Relaxed crystal structures

Y3GaN (Pm-3m), relaxed in r2SCAN+rVV10:
{"group": "Pm-3m", "cell": {"a": 4.723}, "sites": [["Y", "3c", 0, 0.5, 0.5], ["Ga", "1a", 0, 0, 0], ["N", "1b", 0.5, 0.5, 0.5]]}

La3GaN (Pm-3m), relaxed in r2SCAN+rVV10:
{"group": "Pm-3m", "cell": {"a": 5.049}, "sites": [["La", "3c", 0, 0.5, 0.5], ["Ga", "1a", 0, 0, 0], ["N", "1b", 0.5, 0.5, 0.5]]}

La3SnN (Pm-3m), relaxed in r2SCAN+rVV10:
{"group": "Pm-3m", "cell": {"a": 5.089}, "sites": [["La", "3c", 0, 0.5, 0.5], ["Sn", "1a", 0, 0, 0], ["N", "1b", 0.5, 0.5, 0.5]]}

La3BiN (Pm-3m), relaxed in r2SCAN+rVV10:
{"group": "Pm-3m", "cell": {"a": 5.092}, "sites": [["La", "3c", 0, 0.5, 0.5], ["Bi", "1a", 0, 0, 0], ["N", "1b", 0.5, 0.5, 0.5]]}

La3BiN (P63/mmc), relaxed in r2SCAN+rVV10:
{"group": "P6_3/mmc", "cell": {"a": 7.139, "c": 6.001}, "sites": [["La", "6h", 0.8363, 0.6726, 0.25], ["Bi", "2c", "1/3", "2/3", 0.25], ["N", "2a", 0, 0, 0]]}

La3BiN (Cmcm), relaxed in r2SCAN+rVV10:
{"group": "Cmcm", "cell": {"a": 5.084, "b": 23.432, "c": 4.844}, "sites": [["La", "4c", 0, 0.9503, 0.25], ["La", "4c", 0, 0.5684, 0.25], ["La", "4c", 0, 0.1815, 0.25], ["Bi", "4c", 0, 0.3273, 0.25], ["N", "4c", 0, 0.0789, 0.25]]}

La3GeN (Cmcm), relaxed in r2SCAN+rVV10:
{"group": "Cmcm", "cell": {"a": 5.028, "b": 21.898, "c": 4.89}, "sites": [["La", "4c", 0, 0.9429, 0.25], ["La", "4c", 0, 0.578, 0.25], ["La", "4c", 0, 0.1933, 0.25], ["Ge", "4c", 0, 0.3349, 0.25], ["N", "4c", 0, 0.0815, 0.25]]}

La3NTe (P63/mmc), relaxed in r2SCAN+rVV10:
{"group": "P6_3/mmc", "cell": {"a": 7.052, "c": 5.87}, "sites": [["La", "6h", 0.8351, 0.6702, 0.25], ["Te", "2c", "1/3", "2/3", 0.25], ["N", "2a", 0, 0, 0]]}

La3NTe (Cmcm), relaxed in r2SCAN+rVV10:
{"group": "Cmcm", "cell": {"a": 5.064, "b": 23.889, "c": 4.614}, "sites": [["La", "4c", 0, 0.9564, 0.25], ["La", "4c", 0, 0.5702, 0.25], ["La", "4c", 0, 0.1813, 0.25], ["Te", "4c", 0, 0.3234, 0.25], ["N", "4c", 0, 0.0834, 0.25]]}

La3NTe (Cmcm), relaxed in r2SCAN+rVV10:
{"group": "Cmcm", "cell": {"a": 4.048, "b": 12.967, "c": 10.113}, "sites": [["La", "4c", 0, 0.9488, 0.25], ["La", "8f", 0, 0.6227, 0.4565], ["Te", "4c", 0, 0.2487, 0.25], ["N", "4a", 0, 0, 0]]}

La3NTe (Cmcm), relaxed in PBEsol:
{"group": "Cmcm", "cell": {"a": 3.98, "b": 12.716, "c": 10.091}, "sites": [["La", "4c", 0, 0.9527, 0.25], ["La", "8f", 0, 0.6232, 0.4576], ["Te", "4c", 0, 0.2479, 0.25], ["N", "4a", 0, 0, 0]]}

La3NTe (Pnma), relaxed in r2SCAN+rVV10:
{"group": "Pnma", "cell": {"a": 9.044, "b": 4.044, "c": 14.668}, "sites": [["La", "4c", 0.2866, 0.25, 0.197], ["La", "4c", 0.1812, 0.25, 0.4933], ["La", "4c", 0.022, 0.25, 0.9024], ["Te", "4c", 0.4249, 0.25, 0.8243], ["N", "4c", 0.1571, 0.25, 0.0522]]}

La3NTe (Pnma), relaxed in PBEsol:
{"group": "Pnma", "cell": {"a": 8.875, "b": 3.969, "c": 14.568}, "sites": [["La", "4c", 0.2917, 0.25, 0.1979], ["La", "4c", 0.1825, 0.25, 0.4948], ["La", "4c", 0.0253, 0.25, 0.9014], ["Te", "4c", 0.4174, 0.25, 0.8244], ["N", "4c", 0.1573, 0.25, 0.0537]]}

La3NTe (Pnma), relaxed in r2SCAN+rVV10:
{"group": "Pbnm", "cell": {"a": 6.766, "b": 7.777, "c": 10.092}, "sites": [["La", "4c", 0.0998, 0.4845, 0.25], ["La", "8d", 0.661, 0.2936, 0.0342], ["Te", "4c", 0.9324, 0.0954, 0.25], ["N", "4b", 0.5, 0, 0]]}
